Relaxed structures from a DFT study of the reaction O-H* + AlMe2(OiPr) → O-AlMe(OiPr)* + CH4 (first ligand exchange) on hydroxylated α-Al2O3(0001), with 15.3 bridging OH per nm²

They can include metastable forms and reference structures, such as a clean host or a free molecule. Learned potentials proposed many of the starting structures, and made any amorphous part.

A molecule (AlC5H13O), relaxed in r2SCAN+rVV10:
20
AlC5H13O
Al -1.319 0.506 0.392
C -3.172 0.204 -0.1
H -3.718 -0.293 0.707
H -3.261 -0.422 -0.989
H -3.703 1.14 -0.293
C -0.705 1.715 1.792
H -1.527 2.183 2.339
H -0.088 2.52 1.383
H -0.08 1.196 2.524
C 1.862 -0.049 -1.714
C 1.253 -0.425 -0.373
C 1.672 -1.818 0.065
O -0.158 -0.376 -0.478
H 2.952 -0.074 -1.669
H 1.551 0.955 -2.008
H 1.526 -0.749 -2.481
H 1.597 0.299 0.383
H 1.229 -2.066 1.031
H 1.33 -2.553 -0.666
H 2.758 -1.892 0.154

A slab (Al50C5H34O85), relaxed in r2SCAN+rVV10 with the first 35 atoms held:
174
Lattice="12.5758 0 0 -6.2879 10.891 0 0 0 25" pbc="T T F"
Al 0.001 0 6
Al 8.085 1.556 6
Al 3.594 3.112 6
Al -0.897 4.668 6
Al 7.187 6.224 6
Al 2.696 7.78 6
Al -1.796 9.335 6
O 11.002 0.59 6.137
O 1.299 1.069 6.137
O 3.871 1.453 6.137
O 6.511 2.146 6.137
O 9.383 2.625 6.137
O -0.621 3.009 6.137
O 2.019 3.702 6.137
O 4.892 4.181 6.137
O 7.464 4.565 6.137
O -2.472 5.258 6.137
O 0.401 5.737 6.137
O 2.972 6.121 6.137
O 5.612 6.814 6.137
O -4.091 7.293 6.137
O -1.519 7.677 6.137
O 1.121 8.369 6.137
O 3.994 8.848 6.137
O 6.565 9.233 6.137
O -3.37 9.925 6.137
O -0.498 10.404 6.137
O 2.074 10.789 6.137
Al 5.391 1.038 7.002
Al 0.899 2.594 7.002
Al 8.984 4.149 7.002
Al 4.492 5.705 7.002
Al 0.001 7.261 7.002
Al -4.491 8.817 7.002
Al 3.594 10.373 7.002
Al 2.695 0.518 7.282
Al 10.78 2.074 7.281
Al 6.291 3.631 7.281
Al 1.796 5.187 7.28
Al -2.695 6.743 7.279
Al 5.39 8.299 7.283
Al 0.899 9.854 7.28
O 4.275 0.067 8.279
O 6.789 0.559 8.277
O 9.599 0.932 8.279
O -0.215 1.622 8.281
O 2.297 2.121 8.285
O 5.109 2.492 8.281
O 7.87 3.175 8.28
O 10.382 3.67 8.276
O 0.618 4.044 8.283
O 3.378 4.73 8.283
O 5.888 5.223 8.282
O 8.698 5.599 8.277
O -1.119 6.29 8.273
O 1.4 6.781 8.277
O 4.205 7.153 8.281
O 6.969 7.844 8.279
O -3.094 8.339 8.276
O -0.286 8.713 8.276
O 2.48 9.401 8.277
O 4.993 9.893 8.279
O -4.775 10.268 8.278
Al 3.6 3.111 9.146
Al -0.904 4.668 9.147
Al 0.002 0 9.154
Al 8.09 1.552 9.152
Al 7.188 6.221 9.151
Al 2.694 7.781 9.152
Al -1.8 9.335 9.15
Al 5.394 1.035 9.61
Al 0.898 2.596 9.618
Al 8.979 4.145 9.613
Al 4.492 5.705 9.612
Al -0.009 7.272 9.602
Al -4.496 8.815 9.612
Al 3.595 10.369 9.614
O 0.189 5.632 10.434
O 1.31 8.259 10.45
O 8.364 0.117 10.463
O 11.187 0.475 10.47
O 1.113 0.963 10.463
O 3.866 1.676 10.452
O 6.701 2.031 10.464
O 9.201 2.517 10.468
O -0.621 3.231 10.466
O 2.214 3.613 10.498
O 4.696 4.078 10.493
O 7.46 4.785 10.462
O -2.294 5.139 10.468
O 2.973 6.318 10.475
O 5.798 6.702 10.462
O 8.299 7.184 10.464
O -1.523 7.9 10.461
O 3.807 8.733 10.465
O 6.564 9.455 10.465
O -3.187 9.811 10.463
O -0.683 10.297 10.464
Al 1.735 5.21 11.348
Al 2.694 0.508 11.389
Al 10.783 2.07 11.394
Al 6.306 3.623 11.396
Al -2.695 6.737 11.389
Al 5.393 8.293 11.393
Al 0.904 9.846 11.384
Al 12.555 0.017 11.729
Al 8.07 1.569 11.724
Al 3.593 3.097 11.708
Al -0.924 4.678 11.723
Al 7.167 6.242 11.721
Al 2.675 7.788 11.731
Al -1.816 9.351 11.722
O 1.544 6.651 12.53
O 6.943 0.437 12.61
H 4.816 0.597 12.647
O 9.609 1.096 12.571
O -0.418 1.542 12.628
O 2.44 2.005 12.57
O 5.132 2.63 12.55
O 7.663 3.09 12.629
O -2.037 3.551 12.621
O 0.634 4.244 12.571
O 6.023 5.111 12.577
H 4.042 5.243 12.65
O 8.705 5.762 12.567
O -1.317 6.21 12.616
H -0.566 6.829 12.613
O 4.22 7.31 12.56
O 6.763 7.758 12.628
O -2.945 8.221 12.604
O -0.274 8.874 12.564
O 2.272 9.311 12.627
O 5.138 9.775 12.607
O -4.767 10.436 12.57
O -2.223 10.872 12.62
H 0.334 2.159 12.654
H 8.409 3.712 12.67
H 7.517 8.372 12.657
H 3.027 9.922 12.656
O 3.293 4.617 12.806
H 7.338 0.147 13.436
H -1.631 3.268 13.445
H -2.571 7.947 13.445
H 5.507 9.493 13.448
H 9.774 1.354 13.477
H 2.727 1.773 13.457
H 5.357 2.744 13.473
H 0.752 4.605 13.467
H 6.287 4.896 13.474
H 8.862 6.004 13.48
H 1.603 6.415 13.477
H 4.361 7.525 13.482
H -0.102 9.126 13.471
H -4.583 10.668 13.481
Al 3.152 4.514 14.686
O 1.651 5.443 14.851
H 5.142 6.271 14.972
H -0.215 7.32 15.051
H 3.685 1.96 15.22
H 1.936 2.249 15.236
H -0.94 4.951 15.248
C 2.91 2.703 15.452
C 4.746 5.382 15.471
H 5.583 4.675 15.557
H 1.304 7.872 15.786
C 0.445 7.209 15.916
C 0.898 5.76 16.01
C -0.29 4.815 16.119
H 0.046 3.777 16.151
H 2.951 2.816 16.543
H 4.522 5.676 16.503
H -0.101 7.512 16.812
H 1.533 5.642 16.901
H -0.876 5.018 17.018

A slab (Al50C5H34O85), relaxed in r2SCAN+rVV10 with the first 35 atoms held:
174
Lattice="12.5758 0 0 -6.2879 10.891 0 0 0 25" pbc="T T F"
Al 0.001 0 6
Al 8.085 1.556 6
Al 3.594 3.112 6
Al -0.897 4.668 6
Al 7.187 6.224 6
Al 2.696 7.78 6
Al -1.796 9.335 6
O 11.002 0.59 6.137
O 1.299 1.069 6.137
O 3.871 1.453 6.137
O 6.511 2.146 6.137
O 9.383 2.625 6.137
O -0.621 3.009 6.137
O 2.019 3.702 6.137
O 4.892 4.181 6.137
O 7.464 4.565 6.137
O -2.472 5.258 6.137
O 0.401 5.737 6.137
O 2.972 6.121 6.137
O 5.612 6.814 6.137
O -4.091 7.293 6.137
O -1.519 7.677 6.137
O 1.121 8.369 6.137
O 3.994 8.848 6.137
O 6.565 9.233 6.137
O -3.37 9.925 6.137
O -0.498 10.404 6.137
O 2.074 10.789 6.137
Al 5.391 1.038 7.002
Al 0.899 2.594 7.002
Al 8.984 4.149 7.002
Al 4.492 5.705 7.002
Al 0.001 7.261 7.002
Al -4.491 8.817 7.002
Al 3.594 10.373 7.002
Al 2.695 0.518 7.282
Al 10.78 2.074 7.281
Al 6.291 3.631 7.281
Al 1.796 5.187 7.28
Al -2.695 6.743 7.279
Al 5.39 8.299 7.283
Al 0.9 9.854 7.28
O 4.276 0.068 8.28
O 6.789 0.558 8.277
O 9.599 0.931 8.278
O -0.214 1.62 8.279
O 2.297 2.12 8.285
O 5.109 2.492 8.282
O 7.869 3.175 8.28
O 10.38 3.67 8.274
O 0.619 4.044 8.282
O 3.379 4.731 8.283
O 5.889 5.223 8.28
O 8.698 5.6 8.276
O -1.119 6.291 8.272
O 1.4 6.782 8.276
O 4.205 7.152 8.283
O 6.97 7.845 8.279
O -3.093 8.34 8.277
O -0.285 8.713 8.278
O 2.479 9.4 8.278
O 4.993 9.892 8.279
O -4.775 10.27 8.279
Al 3.599 3.111 9.146
Al -0.904 4.667 9.145
Al 0.002 -0.001 9.154
Al 8.09 1.551 9.152
Al 7.189 6.222 9.15
Al 2.693 7.78 9.156
Al -1.799 9.336 9.152
Al 5.394 1.035 9.612
Al 0.897 2.597 9.617
Al 8.98 4.145 9.611
Al 4.492 5.707 9.61
Al -0.009 7.272 9.602
Al -4.493 8.818 9.612
Al 3.594 10.367 9.614
O 0.188 5.634 10.431
O 8.363 0.114 10.464
O 11.189 0.474 10.468
O 1.116 0.969 10.469
O 3.867 1.678 10.456
O 6.702 2.031 10.463
O 9.2 2.515 10.464
O -0.628 3.229 10.452
O 2.222 3.609 10.493
O 4.703 4.084 10.493
O 7.464 4.785 10.463
O -2.294 5.14 10.466
O 2.965 6.316 10.475
O 5.803 6.698 10.461
O 8.302 7.186 10.463
O -1.522 7.902 10.461
O 1.308 8.253 10.461
O 3.806 8.731 10.463
O 6.567 9.457 10.465
O -3.187 9.815 10.467
O -0.681 10.297 10.466
Al 1.729 5.201 11.342
Al 2.695 0.517 11.394
Al 10.783 2.069 11.388
Al 6.31 3.623 11.394
Al -2.692 6.738 11.386
Al 5.396 8.296 11.389
Al 0.906 9.843 11.389
Al 12.554 0.019 11.731
Al 8.07 1.566 11.723
Al 3.599 3.108 11.712
Al -0.923 4.676 11.721
Al 7.172 6.243 11.72
Al 2.679 7.784 11.739
Al -1.817 9.355 11.723
O 5.139 2.634 12.542
O 0.637 4.221 12.525
O 4.235 7.304 12.53
O 6.944 0.435 12.61
H 4.823 0.6 12.647
O 9.61 1.094 12.567
O -0.421 1.545 12.626
O 2.456 2.024 12.607
H 0.324 2.171 12.649
O 7.673 3.09 12.628
O -2.041 3.55 12.614
O 6.048 5.106 12.605
H 4.037 5.298 12.579
O 8.71 5.765 12.568
O -1.317 6.208 12.615
O 1.546 6.639 12.551
H -0.57 6.83 12.617
O 6.768 7.761 12.623
O -2.944 8.222 12.606
O -0.277 8.873 12.572
O 2.272 9.305 12.632
O 5.136 9.775 12.602
O -4.764 10.446 12.572
O -2.22 10.878 12.623
H 8.43 3.699 12.659
H 7.521 8.375 12.655
H 3.031 9.912 12.662
O 3.316 4.655 12.787
H 7.33 0.158 13.444
H -1.642 3.269 13.442
H 6.411 4.827 13.45
H -2.562 7.946 13.443
H 9.779 1.348 13.474
H 2.809 1.759 13.46
H 5.302 2.762 13.477
H 0.805 4.468 13.46
H 8.87 6.019 13.476
H 1.563 6.383 13.484
H 4.416 7.408 13.465
H -0.114 9.144 13.475
H 5.476 9.483 13.451
H -4.596 10.68 13.484
Al 3.261 4.699 14.672
O 1.53 5.022 14.843
H 5.3 6.352 15.034
H -1.119 4.799 15.067
H 3.598 2.039 15.153
H -0.115 7.071 15.203
H 3.767 7.199 15.279
C 4.276 6.235 15.406
C 3.91 3.025 15.511
H 5.007 2.999 15.566
H -0.295 3.4 15.801
C -0.528 4.46 15.924
C 0.752 5.278 16.001
C 0.452 6.768 16.09
H 1.377 7.346 16.128
H 4.368 6.1 16.491
H 3.588 3.066 16.56
H -1.13 4.581 16.827
H 1.318 4.974 16.895
H -0.141 7.001 16.976

A slab (Al50C5H34O85), relaxed in r2SCAN+rVV10 with the first 35 atoms held:
174
Lattice="12.5758 0 0 -6.2879 10.891 0 0 0 25" pbc="T T F"
Al 0.001 0 6
Al 8.085 1.556 6
Al 3.594 3.112 6
Al -0.897 4.668 6
Al 7.187 6.224 6
Al 2.696 7.78 6
Al -1.796 9.335 6
O 11.002 0.59 6.137
O 1.299 1.069 6.137
O 3.871 1.453 6.137
O 6.511 2.146 6.137
O 9.383 2.625 6.137
O -0.621 3.009 6.137
O 2.019 3.702 6.137
O 4.892 4.181 6.137
O 7.464 4.565 6.137
O -2.472 5.258 6.137
O 0.401 5.737 6.137
O 2.972 6.121 6.137
O 5.612 6.814 6.137
O -4.091 7.293 6.137
O -1.519 7.677 6.137
O 1.121 8.369 6.137
O 3.994 8.848 6.137
O 6.565 9.233 6.137
O -3.37 9.925 6.137
O -0.498 10.404 6.137
O 2.074 10.789 6.137
Al 5.391 1.038 7.002
Al 0.899 2.594 7.002
Al 8.984 4.149 7.002
Al 4.492 5.705 7.002
Al 0.001 7.261 7.002
Al -4.491 8.817 7.002
Al 3.594 10.373 7.002
Al 2.697 0.518 7.281
Al 10.781 2.076 7.28
Al 6.289 3.631 7.28
Al 1.797 5.186 7.278
Al -2.694 6.743 7.283
Al 5.391 8.297 7.279
Al 0.898 9.854 7.282
O 4.279 0.064 8.28
O 6.792 0.563 8.288
O 9.599 0.936 8.283
O -0.216 1.62 8.278
O 2.298 2.113 8.272
O 5.113 2.486 8.281
O 7.869 3.176 8.282
O 10.379 3.669 8.28
O 0.615 4.044 8.274
O 3.375 4.733 8.272
O 5.892 5.228 8.276
O 8.696 5.6 8.283
O -1.114 6.289 8.279
O 1.398 6.783 8.275
O 4.206 7.158 8.277
O 6.97 7.846 8.281
O -3.093 8.337 8.28
O -0.283 8.713 8.279
O 2.48 9.402 8.279
O 4.992 9.894 8.28
O -4.775 10.266 8.279
Al 0.004 -0.001 9.146
Al 3.593 3.108 9.144
Al 2.691 7.779 9.146
Al 8.09 1.561 9.154
Al -0.896 4.666 9.152
Al 7.185 6.224 9.16
Al -1.794 9.334 9.155
Al 5.397 1.038 9.62
Al 0.898 2.592 9.606
Al 8.982 4.157 9.614
Al 4.487 5.709 9.601
Al -0.006 7.259 9.612
Al -4.492 8.813 9.615
Al 3.596 10.372 9.608
O 4.69 4.071 10.432
O 8.366 0.108 10.465
O 11.187 0.483 10.469
O 1.122 0.959 10.455
O 3.873 1.669 10.457
O 6.717 2.044 10.5
O 9.187 2.529 10.489
O -0.617 3.238 10.451
O 2.204 3.577 10.461
O 7.459 4.767 10.476
O -2.282 5.152 10.459
O 0.22 5.629 10.462
O 2.967 6.337 10.456
O 5.797 6.704 10.454
O 8.292 7.181 10.471
O -1.521 7.901 10.465
O 1.303 8.251 10.465
O 3.802 8.742 10.469
O 6.558 9.458 10.472
O -3.185 9.81 10.469
O -0.678 10.299 10.47
Al 2.704 0.512 11.388
Al 10.801 2.101 11.391
Al 6.241 3.642 11.358
Al 1.8 5.163 11.383
Al -2.694 6.742 11.397
Al 5.385 8.292 11.374
Al 0.901 9.842 11.397
Al -0.003 0.034 11.708
Al 8.113 1.53 11.724
Al 3.581 3.113 11.717
Al -0.908 4.701 11.726
Al 7.161 6.241 11.746
Al 2.658 7.759 11.713
Al -1.814 9.353 11.731
O 6.03 5.096 12.543
O 8.711 5.771 12.549
O 6.969 0.44 12.6
O 9.653 1.212 12.619
O -0.395 1.555 12.602
O 2.456 1.991 12.61
H 0.353 2.173 12.643
O 5.131 2.67 12.553
O -2.053 3.583 12.569
H 8.532 3.697 12.618
O 0.628 4.196 12.559
O 3.183 4.646 12.604
H 3.941 5.256 12.589
O -1.318 6.216 12.626
O 1.541 6.638 12.602
O 4.215 7.332 12.554
O 6.737 7.781 12.625
O -2.952 8.229 12.6
O -0.273 8.881 12.574
O 2.256 9.264 12.642
O 5.091 9.836 12.619
O -4.773 10.43 12.571
O -2.215 10.878 12.626
H 4.817 0.614 12.656
H -0.573 6.839 12.66
H 7.5 8.385 12.658
H 3.086 9.751 12.671
O 7.778 3.081 12.785
H 10.085 0.4 12.897
H 2.853 1.717 13.44
H -1.806 3.232 13.428
H 1.908 6.372 13.448
H 7.282 0.215 13.481
H 5.27 2.995 13.468
H 0.79 4.425 13.474
H 6.058 4.837 13.483
H 8.909 5.838 13.484
H 4.404 7.5 13.477
H -2.623 7.94 13.454
H -0.104 9.126 13.485
H 5.47 9.542 13.453
H -4.611 10.701 13.474
Al 7.661 3.05 14.688
O 6.009 3.714 14.828
H 4.112 5.549 14.847
H 9.904 4.497 14.907
H 8.563 0.608 15.022
H 6.833 0.682 15.419
C 8.943 4.379 15.414
C 7.779 1.235 15.46
H 8.481 5.375 15.456
C 4.655 5.443 15.788
H 5.498 6.14 15.794
H 4.301 3.335 15.887
C 5.166 4.016 15.93
H 8.03 1.314 16.525
H 9.177 4.128 16.456
H 3.983 5.702 16.609
C 5.877 3.805 17.257
H 6.735 4.478 17.338
H 6.231 2.777 17.35
H 5.203 4.009 18.09

A slab (Al50C5H34O85), relaxed in r2SCAN+rVV10 with the first 35 atoms held:
174
Lattice="12.5758 0 0 -6.2879 10.891 0 0 0 25" pbc="T T F"
Al 0.001 0 6
Al 8.085 1.556 6
Al 3.594 3.112 6
Al -0.897 4.668 6
Al 7.187 6.224 6
Al 2.696 7.78 6
Al -1.796 9.335 6
O 11.002 0.59 6.137
O 1.299 1.069 6.137
O 3.871 1.453 6.137
O 6.511 2.146 6.137
O 9.383 2.625 6.137
O -0.621 3.009 6.137
O 2.019 3.702 6.137
O 4.892 4.181 6.137
O 7.464 4.565 6.137
O -2.472 5.258 6.137
O 0.401 5.737 6.137
O 2.972 6.121 6.137
O 5.612 6.814 6.137
O -4.091 7.293 6.137
O -1.519 7.677 6.137
O 1.121 8.369 6.137
O 3.994 8.848 6.137
O 6.565 9.233 6.137
O -3.37 9.925 6.137
O -0.498 10.404 6.137
O 2.074 10.788 6.137
Al 5.39 1.038 7.002
Al 0.899 2.594 7.002
Al 8.984 4.149 7.002
Al 4.492 5.705 7.002
Al 0.001 7.261 7.002
Al -4.49 8.817 7.002
Al 3.594 10.373 7.002
Al 2.695 0.518 7.282
Al 10.78 2.074 7.282
Al 6.291 3.631 7.28
Al 1.797 5.188 7.28
Al -2.694 6.743 7.28
Al 5.39 8.299 7.282
Al 0.9 9.854 7.28
O 4.276 0.067 8.28
O 6.79 0.559 8.277
O 9.6 0.932 8.278
O -0.215 1.622 8.281
O 2.297 2.121 8.286
O 5.109 2.492 8.28
O 7.87 3.175 8.28
O 10.382 3.67 8.277
O 0.618 4.044 8.283
O 3.378 4.73 8.283
O 5.888 5.223 8.282
O 8.698 5.599 8.278
O -1.118 6.29 8.273
O 1.401 6.781 8.277
O 4.205 7.153 8.281
O 6.97 7.844 8.279
O -3.093 8.339 8.277
O -0.286 8.713 8.276
O 2.481 9.401 8.277
O 4.993 9.893 8.28
O -4.775 10.269 8.278
Al 3.6 3.111 9.145
Al -0.903 4.668 9.147
Al 0.003 0 9.154
Al 8.09 1.552 9.152
Al 7.189 6.222 9.151
Al 2.694 7.781 9.153
Al -1.798 9.335 9.152
Al 5.394 1.035 9.611
Al 0.898 2.596 9.618
Al 8.979 4.147 9.613
Al 4.493 5.706 9.611
Al -0.008 7.272 9.603
Al -4.494 8.816 9.612
Al 3.594 10.369 9.614
O 0.19 5.632 10.435
O 8.364 0.117 10.463
O 11.188 0.475 10.47
O 1.114 0.964 10.463
O 3.867 1.676 10.451
O 6.701 2.032 10.463
O 9.201 2.517 10.467
O -0.62 3.231 10.467
O 2.214 3.614 10.498
O 4.697 4.078 10.492
O 7.461 4.785 10.462
O -2.293 5.139 10.468
O 2.974 6.318 10.475
O 5.799 6.703 10.461
O 8.3 7.184 10.464
O -1.523 7.9 10.461
O 1.311 8.259 10.45
O 3.808 8.734 10.466
O 6.565 9.455 10.465
O -3.187 9.812 10.464
O -0.682 10.298 10.464
Al 1.736 5.21 11.349
Al 2.694 0.509 11.388
Al 10.784 2.07 11.393
Al 6.307 3.624 11.395
Al -2.694 6.737 11.389
Al 5.394 8.294 11.393
Al 0.904 9.846 11.386
Al 12.556 0.018 11.729
Al 8.07 1.57 11.724
Al 3.593 3.097 11.708
Al -0.924 4.678 11.724
Al 7.169 6.242 11.721
Al 2.677 7.789 11.731
Al -1.817 9.352 11.723
O 5.133 2.63 12.549
O 1.546 6.651 12.531
O 6.943 0.438 12.61
H 4.818 0.596 12.647
O 9.609 1.096 12.571
O -0.417 1.542 12.628
O 2.44 2.006 12.569
O 7.663 3.09 12.629
O -2.036 3.55 12.622
O 0.634 4.246 12.574
O 6.023 5.112 12.576
O 8.705 5.761 12.567
O -1.317 6.211 12.617
H -0.566 6.83 12.614
O 4.221 7.311 12.561
O 6.765 7.759 12.627
O -2.946 8.221 12.604
O -0.275 8.874 12.564
O 2.272 9.311 12.628
O 5.14 9.774 12.608
O -4.766 10.437 12.571
O -2.222 10.873 12.62
H 0.335 2.158 12.655
H 8.409 3.712 12.671
H 4.043 5.242 12.65
H 7.519 8.373 12.657
H 3.026 9.924 12.657
O 3.293 4.616 12.805
H 7.335 0.149 13.438
H -1.628 3.265 13.444
H -2.572 7.946 13.445
H 5.512 9.493 13.447
H 9.772 1.355 13.477
H 2.729 1.772 13.454
H 5.361 2.74 13.472
H 0.749 4.609 13.469
H 6.283 4.899 13.474
H 8.86 6.004 13.479
H 1.61 6.415 13.478
H 4.36 7.532 13.481
H -0.104 9.12 13.473
H -4.585 10.674 13.48
Al 3.155 4.505 14.685
O 1.662 5.447 14.855
H 5.131 6.271 14.997
H -0.26 7.273 15.042
H 3.68 1.949 15.212
H 1.931 2.243 15.226
C 2.906 2.693 15.445
H -0.896 4.892 15.373
H 5.601 4.664 15.529
C 4.753 5.363 15.474
H 1.27 7.903 15.685
C 0.439 7.223 15.883
C 0.941 5.794 16.025
C -0.211 4.819 16.224
H 0.161 3.795 16.291
H 2.946 2.804 16.536
H 4.54 5.622 16.518
H -0.078 7.553 16.787
H 1.612 5.739 16.896
H -0.769 5.046 17.135

A slab (Al50C4H30O85), relaxed in r2SCAN+rVV10 with the first 35 atoms held:
169
Lattice="12.5758 0 0 -6.2879 10.891 0 0 0 25" pbc="T T F"
Al 0.001 0 6
Al 8.085 1.556 6
Al 3.594 3.112 6
Al -0.897 4.668 6
Al 7.187 6.224 6
Al 2.696 7.78 6
Al -1.796 9.335 6
O 11.002 0.59 6.137
O 1.299 1.069 6.137
O 3.871 1.453 6.137
O 6.511 2.146 6.137
O 9.383 2.625 6.137
O -0.621 3.009 6.137
O 2.019 3.702 6.137
O 4.892 4.181 6.137
O 7.464 4.565 6.137
O -2.472 5.258 6.137
O 0.401 5.737 6.137
O 2.972 6.121 6.137
O 5.612 6.814 6.137
O -4.091 7.293 6.137
O -1.519 7.677 6.137
O 1.121 8.369 6.137
O 3.994 8.848 6.137
O 6.565 9.233 6.137
O -3.37 9.925 6.137
O -0.498 10.404 6.137
O 2.074 10.789 6.137
Al 5.391 1.038 7.002
Al 0.899 2.594 7.002
Al 8.984 4.149 7.002
Al 4.492 5.705 7.002
Al 0.001 7.261 7.002
Al -4.491 8.817 7.002
Al 3.594 10.373 7.002
Al 2.695 0.519 7.283
Al 10.78 2.073 7.28
Al 6.29 3.63 7.28
Al 1.799 5.188 7.28
Al -2.695 6.743 7.278
Al 5.39 8.299 7.281
Al 0.901 9.854 7.28
O 4.276 0.068 8.284
O 6.788 0.557 8.277
O 9.599 0.931 8.277
O -0.212 1.621 8.276
O 2.298 2.122 8.289
O 5.108 2.491 8.286
O 7.867 3.175 8.28
O 10.377 3.67 8.271
O 0.62 4.047 8.283
O 3.381 4.728 8.284
O 5.89 5.222 8.282
O 8.697 5.599 8.277
O -1.12 6.29 8.271
O 1.4 6.784 8.276
O 4.209 7.152 8.278
O 6.972 7.845 8.278
O -3.093 8.34 8.277
O -0.285 8.713 8.279
O 2.477 9.399 8.278
O 4.994 9.893 8.275
O -4.772 10.271 8.278
Al -0.908 4.666 9.14
Al 0.003 0.001 9.15
Al 8.088 1.549 9.151
Al 3.601 3.112 9.158
Al 7.19 6.223 9.15
Al 2.699 7.78 9.159
Al -1.799 9.336 9.155
Al 5.39 1.032 9.615
Al 0.9 2.599 9.618
Al 8.977 4.144 9.61
Al 4.496 5.706 9.61
Al -0.011 7.276 9.598
Al -4.49 8.817 9.612
Al 3.593 10.366 9.612
O -0.635 3.228 10.437
O 0.184 5.644 10.432
O 8.362 0.112 10.463
O 11.191 0.475 10.462
O 1.12 0.972 10.47
O 3.866 1.679 10.467
O 6.7 2.026 10.464
O 9.195 2.513 10.462
O 2.225 3.618 10.501
O 4.701 4.084 10.503
O 7.461 4.784 10.466
O -2.296 5.139 10.464
O 2.973 6.321 10.459
O 5.806 6.7 10.458
O 8.304 7.184 10.463
O -1.525 7.899 10.459
O 1.306 8.238 10.472
O 3.804 8.735 10.456
O 6.57 9.461 10.459
O -3.184 9.812 10.47
O -0.679 10.293 10.47
Al 1.722 5.23 11.32
Al 2.7 0.512 11.397
Al 10.78 2.066 11.38
Al 6.307 3.615 11.381
Al -2.689 6.733 11.386
Al 5.395 8.306 11.375
Al 0.912 9.835 11.39
Al 12.56 0.026 11.725
Al 8.068 1.562 11.725
Al 3.58 3.113 11.742
Al -0.923 4.666 11.713
Al 7.167 6.249 11.718
Al -1.81 9.347 11.727
Al 2.67 7.756 11.752
O 5.14 2.626 12.549
O 0.641 4.194 12.488
O 4.261 7.336 12.529
O 6.946 0.427 12.614
H 4.831 0.588 12.649
O 9.609 1.092 12.563
O -0.42 1.549 12.618
O 2.452 2.004 12.619
H 0.321 2.179 12.636
O 7.666 3.091 12.625
O -2.045 3.544 12.603
O 6.033 5.108 12.614
O 8.702 5.763 12.57
O -1.312 6.195 12.614
H -0.555 6.804 12.642
O 6.774 7.77 12.619
O -2.937 8.214 12.61
H 7.531 8.379 12.647
O -0.265 8.852 12.563
O 2.275 9.297 12.629
O 5.143 9.787 12.601
O -4.764 10.439 12.57
O -2.213 10.868 12.628
H 8.427 3.697 12.652
H 4.255 5.069 12.727
O 1.695 6.554 12.667
H 3.04 9.897 12.653
O 3.378 4.62 12.86
H 7.342 0.136 13.439
H -1.655 3.26 13.434
H 6.426 4.821 13.443
H 4.438 7.555 13.444
H -2.554 7.937 13.446
H 5.509 9.495 13.439
H 9.789 1.332 13.471
H 2.788 1.745 13.479
H 5.341 2.791 13.469
H 0.727 4.333 13.462
H 8.864 6.025 13.475
H -0.081 9.073 13.476
H -4.602 10.678 13.482
Al 2.489 5.76 14.03
O 1.335 4.758 14.898
H -0.405 6.803 15.024
H -1.364 4.542 15.071
H 4.725 6.49 15.18
C 3.656 6.689 15.324
H 3.527 7.779 15.305
H -0.486 3.188 15.83
C -0.756 4.241 15.931
C 0.497 5.105 15.982
C 0.123 6.584 15.956
H 1.011 7.218 16.017
H 3.421 6.374 16.346
H -1.36 4.363 16.832
H -0.528 6.835 16.797
H 1.035 4.894 16.919
